Relaxed structures from a DFT study of P substituting for Ti at the coincidence interface of C54 TiSi2(001) with Si-terminated 3C-SiC(111)

They can include metastable forms and reference structures, such as a clean host or a free molecule. Learned potentials proposed many of the starting structures, and made any amorphous part.

A slab (C28PSi70Ti20, net moment 1 μB), relaxed in r2SCAN with the first 23 atoms held:
119
Lattice="7.1153 4.1324 0 -7.1577 4.1324 0 0 0 36.32" pbc="T T F"
Si 2.013 2.316 14.02
Si -1.06 2.913 13.993
Si 0.956 5.28 13.977
Si -2.12 5.855 14.02
Si -0.066 8.226 14.012
Si -4.133 3.515 14.056
Si 4.022 4.667 14.057
C -3.802 5.279 14.547
C 0.277 1.771 14.618
C -0.731 4.649 14.614
C -2.76 2.281 14.693
C 5.426 3.492 14.686
C 2.333 4.121 14.692
C 1.263 7.054 14.693
Ti -1.344 1.059 16.422
Si 0.933 2.021 16.514
Si -1.376 4.418 16.481
Ti 0.907 5.341 16.52
Si -3.173 2.805 16.6
Si 2.775 3.618 16.587
Si -6.112 3.726 16.58
Si -1.448 6.82 16.588
Ti -3.806 5.271 16.728
Si 2.005 2.319 6.502
Si -1.057 2.916 6.505
Si -4.112 3.499 6.5
Si 4.035 4.677 6.502
Si 0.968 5.273 6.504
Si -2.089 5.854 6.5
Si -0.063 8.227 6.504
C 0.304 1.733 7.104
C -2.753 2.316 7.103
C 5.397 3.494 7.098
C 2.332 4.092 7.1
C -0.728 4.682 7.111
C -3.79 5.272 7.102
C 1.301 7.046 7.101
Si 0.304 1.729 9.001
Si -2.756 2.318 8.999
Si 5.394 3.498 8.995
Si 2.331 4.09 8.998
Si -0.733 4.682 9.003
Si -3.792 5.273 8.999
Si 1.302 7.044 9
C -1.395 1.134 9.617
C 3.695 2.912 9.617
C 0.629 3.503 9.615
C -2.433 4.092 9.619
C -5.487 4.682 9.622
C 2.664 5.857 9.62
C -0.396 6.454 9.615
Si -1.398 1.135 11.507
Si 3.695 2.909 11.511
Si 0.625 3.494 11.501
Si -2.439 4.093 11.512
Si -5.484 4.684 11.516
Si 2.671 5.859 11.512
Si -0.405 6.46 11.501
C 1.986 2.336 12.121
C -1.083 2.905 12.113
C -4.131 3.482 12.143
C 0.964 5.273 12.117
C -2.089 5.87 12.121
C -0.07 8.229 12.126
C 4.029 4.672 12.152
Ti -0.228 3.205 18.558
Si -0.167 0.468 18.715
Si -2.61 1.714 18.68
Ti -4.899 3.178 18.684
Ti 4.456 3.222 18.678
Si 2.187 4.674 18.695
Si -0.286 5.94 18.738
Si 2.102 1.78 18.827
Si -2.56 4.635 18.83
Si -0.257 1.816 20.796
Ti -2.595 3.17 20.846
Si -0.187 4.582 20.807
Ti 2.155 3.231 20.858
Si -4.965 4.566 20.862
Si 4.584 4.587 20.862
Si 2.096 5.947 20.863
Si -2.634 5.972 20.865
Ti -0.241 7.337 20.858
Ti 0.969 1.141 22.963
Si -1.362 2.543 22.965
Si 3.37 2.522 22.988
Si -3.807 3.878 22.977
Si 0.926 3.87 22.977
Si 5.692 3.868 22.979
Ti -1.411 5.269 22.969
Ti 3.34 5.262 22.998
Si 0.986 6.665 22.977
Ti -1.406 1.144 25.088
Si -3.764 2.548 25.104
Si 1.013 2.538 25.089
Si 3.347 3.843 25.135
Si -6.223 3.872 25.089
Si -1.449 3.864 25.084
Ti -3.797 5.261 25.114
Ti 0.976 5.272 25.104
Si -1.39 6.68 25.123
Si -0.152 0.584 27.197
Si -2.614 1.819 27.242
Si 2.096 1.771 27.229
Ti -5.029 3.178 27.234
Ti -0.226 3.204 27.235
Si -2.566 4.602 27.248
Si 2.181 4.566 27.238
Si -0.317 5.8 27.204
Ti 4.569 3.164 27.354
Si -0.172 7.292 29.077
Ti 2.293 3.148 29.348
Ti -2.61 3.263 29.382
Si -4.967 4.616 29.363
Si 4.582 4.805 29.387
Si 2.303 5.817 29.362
Si -0.179 1.999 29.506
Si -0.052 4.387 29.534
P -2.91 5.734 29.456

A slab (C28PSi70Ti20, net moment 1 μB), relaxed in r2SCAN with the first 23 atoms held:
119
Lattice="7.1153 4.1324 0 -7.1577 4.1324 0 0 0 36.32" pbc="T T F"
Si 2.013 2.316 14.02
Si -1.06 2.913 13.993
Si 0.956 5.28 13.977
Si -2.12 5.855 14.02
Si -0.066 8.226 14.012
Si -4.133 3.515 14.056
Si 4.022 4.667 14.057
C -3.802 5.279 14.547
C 0.277 1.771 14.618
C -0.731 4.649 14.614
C -2.76 2.281 14.693
C 5.426 3.492 14.686
C 2.333 4.121 14.692
C 1.263 7.054 14.693
Ti -1.344 1.059 16.422
Si 0.933 2.021 16.514
Si -1.376 4.418 16.481
Ti 0.907 5.341 16.52
Si -3.173 2.805 16.6
Si 2.775 3.618 16.587
Si -6.112 3.726 16.58
Si -1.448 6.82 16.588
Ti -3.806 5.271 16.728
Si 2.005 2.318 6.502
Si -1.057 2.916 6.505
Si -4.112 3.499 6.5
Si 4.035 4.677 6.502
Si 0.969 5.273 6.504
Si -2.089 5.854 6.5
Si -0.063 8.226 6.504
C 0.304 1.733 7.103
C -2.753 2.316 7.103
C 5.397 3.494 7.098
C 2.332 4.092 7.1
C -0.728 4.682 7.11
C -3.79 5.271 7.102
C 1.301 7.046 7.101
Si 0.304 1.729 9.001
Si -2.756 2.318 8.999
Si 5.394 3.498 8.995
Si 2.331 4.09 8.998
Si -0.733 4.682 9.003
Si -3.792 5.273 8.999
Si 1.302 7.044 9
C -1.395 1.134 9.617
C 3.695 2.912 9.617
C 0.629 3.503 9.615
C -2.433 4.092 9.619
C -5.487 4.682 9.622
C 2.664 5.857 9.62
C -0.396 6.454 9.615
Si -1.398 1.134 11.507
Si 3.695 2.909 11.511
Si 0.625 3.494 11.501
Si -2.439 4.093 11.512
Si -5.484 4.684 11.516
Si 2.671 5.859 11.512
Si -0.405 6.46 11.501
C 1.986 2.336 12.121
C -1.083 2.905 12.113
C -4.131 3.482 12.143
C 0.964 5.272 12.117
C -2.089 5.87 12.121
C -0.07 8.229 12.126
C 4.029 4.672 12.152
Ti -0.232 3.201 18.559
Si -0.169 0.464 18.714
Si -2.612 1.71 18.679
Ti -4.901 3.176 18.684
Ti 4.453 3.217 18.679
Si 2.183 4.672 18.692
Si -0.291 5.937 18.738
Si 2.1 1.777 18.828
Si -2.562 4.632 18.832
Si -0.263 1.81 20.799
Ti -2.603 3.166 20.848
Si -0.194 4.58 20.814
Ti 2.148 3.229 20.856
Si -4.973 4.564 20.864
Si 4.576 4.583 20.86
Si 2.091 5.943 20.857
Si -2.64 5.966 20.871
Ti -0.249 7.333 20.855
Ti 0.968 1.139 22.969
Si -1.371 2.533 22.967
Si 3.367 2.527 22.99
Si -3.816 3.875 22.98
Si 0.911 3.852 22.98
Si 5.683 3.87 22.973
Ti -1.422 5.259 22.983
Ti 3.33 5.26 22.989
Si 0.976 6.649 22.959
Ti -1.403 1.134 25.09
Si -3.766 2.535 25.112
Si 1.001 2.532 25.131
Si -6.203 3.839 25.067
Si -1.445 3.836 25.114
Si 3.309 3.852 25.133
Ti -3.828 5.267 25.121
Ti 0.964 5.266 25.086
Si -1.429 6.692 25.12
Si -0.365 5.801 27.143
Si -0.042 0.512 27.157
Si -2.651 1.771 27.239
Si -2.573 4.591 27.238
Si 2.128 4.568 27.222
Si 2.128 1.821 27.316
Ti -5 3.208 27.256
Ti -0.247 3.158 27.338
Ti 4.508 3.182 27.376
Si 0.158 7.137 29.039
Si 5.638 4.834 29.165
Si -3.304 5.518 29.311
Si 2.384 5.812 29.289
Ti -2.572 3.156 29.356
Ti 1.932 3.308 29.382
Si -0.375 4.696 29.464
Si -0.266 2.478 30.21
P 4.192 3.397 30.174

A slab (C28Si70Ti21, net moment 0.1 μB), relaxed in r2SCAN with the first 23 atoms held:
119
Lattice="7.1153 4.1324 0 -7.1577 4.1324 0 0 0 36.32" pbc="T T F"
Si 2.013 2.316 14.02
Si -1.06 2.913 13.993
Si 0.956 5.28 13.977
Si -2.12 5.855 14.02
Si -0.066 8.226 14.012
Si -4.133 3.515 14.056
Si 4.022 4.667 14.057
C -3.802 5.279 14.547
C 0.277 1.771 14.618
C -0.731 4.649 14.614
C -2.76 2.281 14.693
C 5.426 3.492 14.686
C 2.333 4.121 14.692
C 1.263 7.054 14.693
Ti -1.344 1.059 16.422
Si 0.933 2.021 16.514
Si -1.376 4.418 16.481
Ti 0.907 5.341 16.52
Si -3.173 2.805 16.6
Si 2.775 3.618 16.587
Si -6.112 3.726 16.58
Si -1.448 6.82 16.588
Ti -3.806 5.271 16.728
Si 2.006 2.319 6.502
Si -1.057 2.916 6.505
Si -4.112 3.499 6.5
Si 4.035 4.677 6.502
Si 0.969 5.273 6.504
Si -2.089 5.854 6.5
Si -0.062 8.226 6.504
C 0.304 1.733 7.103
C -2.753 2.316 7.102
C 5.397 3.494 7.098
C 2.332 4.092 7.1
C -0.728 4.682 7.11
C -3.79 5.272 7.102
C 1.302 7.046 7.101
Si 0.304 1.729 9.001
Si -2.756 2.318 8.999
Si 5.394 3.498 8.995
Si 2.331 4.09 8.998
Si -0.733 4.682 9.003
Si -3.791 5.273 8.999
Si 1.302 7.044 9
C -1.395 1.134 9.617
C 3.695 2.912 9.617
C 0.629 3.503 9.615
C -2.432 4.092 9.619
C -5.487 4.682 9.622
C 2.664 5.857 9.62
C -0.396 6.454 9.615
Si -1.398 1.135 11.507
Si 3.695 2.909 11.511
Si 0.625 3.494 11.501
Si -2.439 4.093 11.512
Si -5.484 4.684 11.516
Si 2.671 5.859 11.512
Si -0.405 6.46 11.501
C 1.986 2.336 12.121
C -1.083 2.905 12.113
C -4.131 3.482 12.143
C 0.964 5.272 12.117
C -2.089 5.87 12.121
C -0.07 8.229 12.126
C 4.029 4.672 12.152
Ti -0.231 3.202 18.559
Si -0.168 0.464 18.715
Si -2.609 1.714 18.68
Ti -4.901 3.178 18.686
Ti 4.453 3.221 18.679
Si 2.183 4.675 18.694
Si -0.289 5.941 18.737
Si 2.098 1.774 18.828
Si -2.561 4.632 18.831
Si -0.26 1.812 20.801
Si -0.189 4.58 20.806
Ti -2.601 3.167 20.85
Ti 2.148 3.228 20.852
Si -4.967 4.564 20.869
Si 4.57 4.585 20.865
Si 2.09 5.945 20.864
Si -2.644 5.971 20.866
Ti -0.249 7.336 20.862
Ti 0.972 1.138 22.974
Si -1.364 2.535 22.976
Si 3.361 2.531 22.983
Si 0.912 3.849 22.971
Si -3.814 3.864 22.993
Si 5.686 3.893 22.975
Ti -1.421 5.258 22.96
Ti 3.329 5.274 23.007
Si 0.972 6.659 22.975
Ti -1.419 1.147 25.122
Si 1.025 2.532 25.112
Si -6.192 3.851 25.113
Si -1.479 3.851 25.089
Si 3.312 3.869 25.13
Ti -3.812 5.264 25.109
Ti 0.963 5.258 25.076
Si -1.414 6.685 25.059
Si -3.76 2.536 25.189
Si -0.372 5.804 27.077
Si -0.133 0.545 27.215
Ti -0.223 3.201 27.229
Ti 4.588 3.19 27.245
Si 2.141 4.577 27.23
Si 2.182 1.811 27.305
Ti -5.033 3.234 27.338
Si -2.602 4.608 27.273
Si -2.595 1.735 27.392
Si -0.195 7.175 28.981
Si -3.226 5.78 29.301
Si 2.571 5.758 29.309
Si -0.331 1.825 29.398
Ti 1.878 3.258 29.426
Si -0.336 4.643 29.359
Ti -2.533 3.275 29.474
Ti 4.785 4.34 29.651
Si -0.272 3.23 31.259

A slab (C28PSi70Ti20, net moment 1 μB), relaxed in r2SCAN with the first 23 atoms held:
119
Lattice="7.1153 4.1324 0 -7.1577 4.1324 0 0 0 36.32" pbc="T T F"
Si 2.013 2.316 14.02
Si -1.06 2.913 13.993
Si 0.956 5.28 13.977
Si -2.12 5.855 14.02
Si -0.066 8.226 14.012
Si -4.133 3.515 14.056
Si 4.022 4.667 14.057
C -3.802 5.279 14.547
C 0.277 1.771 14.618
C -0.731 4.649 14.614
C -2.76 2.281 14.693
C 5.426 3.492 14.686
C 2.333 4.121 14.692
C 1.263 7.054 14.693
Ti -1.344 1.059 16.422
Si 0.933 2.021 16.514
Si -1.376 4.418 16.481
Ti 0.907 5.341 16.52
Si -3.173 2.805 16.6
Si 2.775 3.618 16.587
Si -6.112 3.726 16.58
Si -1.448 6.82 16.588
Ti -3.806 5.271 16.728
Si 2.005 2.318 6.502
Si -1.057 2.916 6.505
Si -4.112 3.499 6.5
Si 4.035 4.677 6.502
Si 0.968 5.273 6.504
Si -2.089 5.854 6.5
Si -0.063 8.226 6.504
C 0.304 1.733 7.103
C -2.753 2.316 7.102
C 5.397 3.494 7.098
C 2.332 4.092 7.1
C -0.728 4.682 7.11
C -3.79 5.271 7.102
C 1.301 7.046 7.101
Si 0.304 1.729 9.001
Si -2.756 2.318 8.999
Si 5.394 3.498 8.995
Si 2.331 4.09 8.998
Si -0.733 4.682 9.003
Si -3.792 5.273 8.999
Si 1.301 7.044 9
C -1.395 1.134 9.616
C 3.695 2.912 9.617
C 0.629 3.502 9.615
C -2.433 4.091 9.619
C -5.487 4.682 9.621
C 2.664 5.857 9.62
C -0.396 6.454 9.614
Si -1.398 1.134 11.507
Si 3.695 2.909 11.511
Si 0.625 3.494 11.501
Si -2.439 4.093 11.512
Si -5.484 4.683 11.516
Si 2.671 5.859 11.512
Si -0.405 6.46 11.501
C 1.986 2.336 12.121
C -1.083 2.905 12.113
C -4.131 3.482 12.143
C 0.964 5.272 12.117
C -2.089 5.87 12.121
C -0.07 8.229 12.126
C 4.029 4.672 12.152
Ti -0.232 3.201 18.56
Si -0.17 0.463 18.714
Si -2.612 1.709 18.68
Ti -4.901 3.175 18.684
Ti 4.452 3.218 18.679
Si 2.183 4.673 18.695
Si -0.289 5.94 18.738
Si 2.099 1.775 18.827
Si -2.562 4.633 18.832
Si -0.26 1.809 20.8
Ti -2.599 3.164 20.846
Si -0.195 4.58 20.809
Ti 2.15 3.228 20.852
Si -4.97 4.561 20.862
Si 4.578 4.583 20.864
Si 2.091 5.943 20.863
Si -2.642 5.967 20.869
Ti -0.248 7.334 20.86
Ti 0.97 1.13 22.966
Si -1.373 2.525 22.97
Si 3.365 2.528 22.988
Si -3.812 3.868 22.98
Si 0.917 3.859 22.971
Si 5.68 3.863 22.988
Ti -1.421 5.266 22.973
Ti 3.33 5.255 22.999
Si 0.977 6.66 22.975
Ti -1.387 1.126 25.11
Si -3.776 2.529 25.118
Si 1.005 2.534 25.082
Si -6.221 3.846 25.109
Si -1.456 3.855 25.077
Ti -3.817 5.267 25.11
Ti 0.949 5.262 25.083
Si -1.405 6.68 25.141
Si 3.328 3.846 25.154
Si -2.614 1.761 27.215
Ti -0.242 3.176 27.225
Si -2.558 4.581 27.224
Si 2.138 4.611 27.215
Si -0.341 5.79 27.218
Si -0.088 0.558 27.271
Si 2.102 1.831 27.274
Ti -4.983 3.233 27.27
Ti 4.532 3.14 27.38
Si -0.101 7.251 29.068
Si -3.661 5.335 29.239
Ti -2.605 3.118 29.323
Si 2.11 5.879 29.294
Ti 1.999 3.337 29.389
Si 4.398 4.792 29.408
Si -0.22 2.004 29.533
Si -0.333 4.476 29.494
P 4.173 2.909 30.544

A slab (C28PSi70Ti20, net moment 1 μB), relaxed in r2SCAN with the first 23 atoms held:
119
Lattice="7.1153 4.1324 0 -7.1577 4.1324 0 0 0 36.32" pbc="T T F"
Si 2.013 2.316 14.02
Si -1.06 2.913 13.993
Si 0.956 5.28 13.977
Si -2.12 5.855 14.02
Si -0.066 8.226 14.012
Si -4.133 3.515 14.056
Si 4.022 4.667 14.057
C -3.802 5.279 14.547
C 0.277 1.771 14.618
C -0.731 4.649 14.614
C -2.76 2.281 14.693
C 5.426 3.492 14.686
C 2.333 4.121 14.692
C 1.263 7.054 14.693
Ti -1.344 1.059 16.422
Si 0.933 2.021 16.514
Si -1.376 4.418 16.481
Ti 0.907 5.341 16.52
Si -3.173 2.805 16.6
Si 2.775 3.618 16.587
Si -6.112 3.726 16.58
Si -1.448 6.82 16.588
Ti -3.806 5.271 16.728
Si 2.006 2.319 6.502
Si -1.057 2.916 6.505
Si -4.112 3.499 6.5
Si 4.035 4.677 6.502
Si 0.969 5.273 6.504
Si -2.089 5.854 6.5
Si -0.062 8.227 6.504
C 0.304 1.733 7.103
C -2.753 2.316 7.102
C 5.397 3.494 7.098
C 2.332 4.092 7.1
C -0.728 4.682 7.11
C -3.79 5.272 7.102
C 1.302 7.046 7.101
Si 0.304 1.729 9.001
Si -2.756 2.318 8.999
Si 5.394 3.498 8.995
Si 2.331 4.09 8.998
Si -0.733 4.682 9.003
Si -3.791 5.273 8.999
Si 1.302 7.044 9
C -1.395 1.134 9.616
C 3.695 2.912 9.617
C 0.629 3.503 9.615
C -2.432 4.091 9.619
C -5.487 4.682 9.621
C 2.664 5.857 9.62
C -0.396 6.454 9.614
Si -1.398 1.134 11.507
Si 3.695 2.909 11.511
Si 0.625 3.494 11.501
Si -2.439 4.093 11.512
Si -5.484 4.683 11.516
Si 2.671 5.859 11.512
Si -0.405 6.46 11.501
C 1.986 2.336 12.121
C -1.083 2.905 12.113
C -4.131 3.482 12.143
C 0.964 5.272 12.117
C -2.089 5.87 12.121
C -0.07 8.229 12.126
C 4.029 4.672 12.152
Ti -0.233 3.197 18.56
Si -0.167 0.459 18.717
Si -2.616 1.703 18.677
Ti -4.902 3.173 18.686
Ti 4.452 3.216 18.676
Si 2.184 4.672 18.694
Si -0.291 5.937 18.739
Si 2.099 1.775 18.831
Si -2.566 4.633 18.832
Si -0.262 1.802 20.806
Ti -2.597 3.159 20.837
Si -0.194 4.579 20.812
Ti 2.144 3.232 20.857
Si -4.981 4.562 20.867
Si 4.585 4.58 20.857
Si 2.091 5.94 20.863
Si -2.643 5.967 20.867
Ti -0.246 7.325 20.865
Ti 0.965 1.129 22.989
Si -1.364 2.538 22.965
Si 3.366 2.537 22.979
Si 5.68 3.849 22.979
Si -3.815 3.864 22.954
Si 0.905 3.861 23.002
Ti 3.335 5.249 22.984
Ti -1.425 5.254 22.977
Si 0.98 6.631 22.99
Ti -1.407 1.131 25.059
Si -3.78 2.53 25.084
Si 1.013 2.533 25.139
Si -6.189 3.835 25.1
Si -1.471 3.856 25.133
Si 3.324 3.867 25.149
Ti -3.794 5.261 25.062
Si -1.412 6.643 25.149
Ti 0.952 5.254 25.179
Si -0.119 0.568 27.127
Si -2.57 1.992 27.101
Si 2.161 1.728 27.23
Si -2.68 4.503 27.23
Ti -5.01 3.115 27.297
Ti 4.571 3.237 27.343
Si 2.094 4.444 27.305
Si -0.362 5.793 27.29
Ti -0.245 3.182 27.383
Si -0.1 7.494 29.044
Si 3.463 5.478 29.057
Si -4.202 4.627 29.179
Ti 2.489 3.009 29.402
Ti -1.733 5.382 29.427
Si 0.31 1.685 29.531
P -1.598 2.89 29.627
Si 0.425 4.251 29.843
Si 4.868 3.69 29.991

A slab (C28PSi70Ti20, net moment 7 μB), relaxed in r2SCAN with the first 23 atoms held:
119
Lattice="7.1153 4.1324 0 -7.1577 4.1324 0 0 0 36.32" pbc="T T F"
Si 2.013 2.316 14.02
Si -1.06 2.913 13.993
Si 0.956 5.28 13.977
Si -2.12 5.855 14.02
Si -0.066 8.226 14.012
Si -4.133 3.515 14.056
Si 4.022 4.667 14.057
C -3.802 5.279 14.547
C 0.277 1.771 14.618
C -0.731 4.649 14.614
C -2.76 2.281 14.693
C 5.426 3.492 14.686
C 2.333 4.121 14.692
C 1.263 7.054 14.693
Ti -1.344 1.059 16.422
Si 0.933 2.021 16.514
Si -1.376 4.418 16.481
Ti 0.907 5.341 16.52
Si -3.173 2.805 16.6
Si 2.775 3.618 16.587
Si -6.112 3.726 16.58
Si -1.448 6.82 16.588
Ti -3.806 5.271 16.728
Si 2.005 2.319 6.498
Si -1.055 2.909 6.499
Si -4.116 3.5 6.498
Si 4.033 4.681 6.498
Si 0.972 5.271 6.499
Si -2.091 5.861 6.495
Si -0.061 8.222 6.5
C 0.308 1.728 7.106
C -2.754 2.319 7.104
C 5.396 3.499 7.101
C 2.334 4.09 7.103
C -0.729 4.681 7.102
C -3.789 5.272 7.103
C 1.302 7.042 7.105
Si 0.305 1.727 9.002
Si -2.756 2.319 9
Si 5.393 3.499 8.996
Si 2.332 4.089 8.999
Si -0.733 4.682 8.997
Si -3.791 5.273 9
Si 1.302 7.042 9.002
C -1.395 1.135 9.617
C 3.696 2.912 9.618
C 0.629 3.503 9.613
C -2.432 4.092 9.618
C -5.486 4.681 9.623
C 2.664 5.856 9.621
C -0.397 6.454 9.614
Si -1.398 1.135 11.507
Si 3.695 2.909 11.511
Si 0.625 3.494 11.499
Si -2.438 4.093 11.511
Si -5.484 4.683 11.517
Si 2.671 5.859 11.512
Si -0.405 6.46 11.5
C 1.986 2.336 12.121
C -1.083 2.905 12.113
C -4.13 3.482 12.143
C 0.964 5.272 12.117
C -2.089 5.869 12.121
C -0.07 8.229 12.125
C 4.029 4.672 12.152
Ti -0.229 3.202 18.56
Si -0.164 0.463 18.717
Si -2.612 1.708 18.678
Ti -4.899 3.178 18.686
Ti 4.455 3.221 18.676
Si 2.188 4.677 18.693
Si -0.288 5.942 18.739
Si 2.102 1.78 18.831
Si -2.562 4.638 18.832
Si -0.256 1.808 20.807
Ti -2.592 3.165 20.837
Si -0.188 4.585 20.812
Ti 2.15 3.238 20.857
Si -4.975 4.568 20.867
Si 4.591 4.586 20.857
Si 2.096 5.946 20.863
Si -2.638 5.973 20.867
Ti -0.24 7.33 20.865
Ti 0.972 1.138 22.989
Si -1.356 2.547 22.965
Si 3.373 2.546 22.979
Si -3.807 3.873 22.954
Si 0.912 3.869 23.002
Si 5.687 3.858 22.979
Ti -1.418 5.263 22.977
Ti 3.342 5.258 22.984
Si 0.988 6.64 22.991
Ti -1.398 1.14 25.059
Si -3.771 2.539 25.085
Si 1.022 2.543 25.139
Si -6.18 3.844 25.101
Si -1.462 3.866 25.133
Si 3.333 3.877 25.149
Ti -3.785 5.271 25.062
Si -1.403 6.653 25.149
Ti 0.961 5.263 25.179
Si -0.109 0.58 27.128
Si -2.56 2.003 27.101
Si 2.171 1.739 27.23
Si -2.671 4.514 27.23
Ti -5 3.127 27.297
Ti 4.581 3.25 27.343
Si 2.105 4.455 27.305
Si -0.352 5.806 27.29
Ti -0.235 3.194 27.383
Si -0.09 7.506 29.044
Si 3.474 5.49 29.058
Si -4.193 4.638 29.179
Ti 2.5 3.022 29.402
Ti -1.723 5.394 29.427
Si 0.32 1.697 29.531
P -1.587 2.902 29.627
Si 0.435 4.263 29.843
Si 4.879 3.702 29.99
